Relaxed structures: Co2Al9 with Fe on 1 of 4 Co sites

The cell and atoms relaxed within their starting symmetry. The learned potential PET-MAD chose the sites of any additives.

The crystal (Al18Co3Fe), relaxed in r2SCAN:
22
Lattice="6.1409 -0.0013 0.0152 -0.0013 6.2593 -0.003 -0.7695 -0.0039 8.4415" pbc="T T T"
Al 0.672 4.318 0.022
Al 4.379 5.538 0.378
Co 1.319 2.384 1.407
Al 3.428 1.31 1.938
Al 0.393 0.223 1.961
Al 5.372 3.374 2.271
Al 2.322 4.424 2.298
Co 4.422 5.524 2.82
Al 1.379 2.398 3.859
Al 2.685 0.001 4.229
Al 5.096 1.184 4.216
Al 0.286 5.071 4.247
Al 3.987 3.848 4.598
Fe 0.941 0.731 5.629
Al 3.027 1.827 6.161
Al 0.002 2.874 6.193
Al 1.951 4.968 6.514
Al 5.003 6.01 6.487
Co 4.047 3.861 7.046
Al 0.997 0.729 8.063
Al 4.688 1.929 8.435
Al 2.291 3.138 8.442
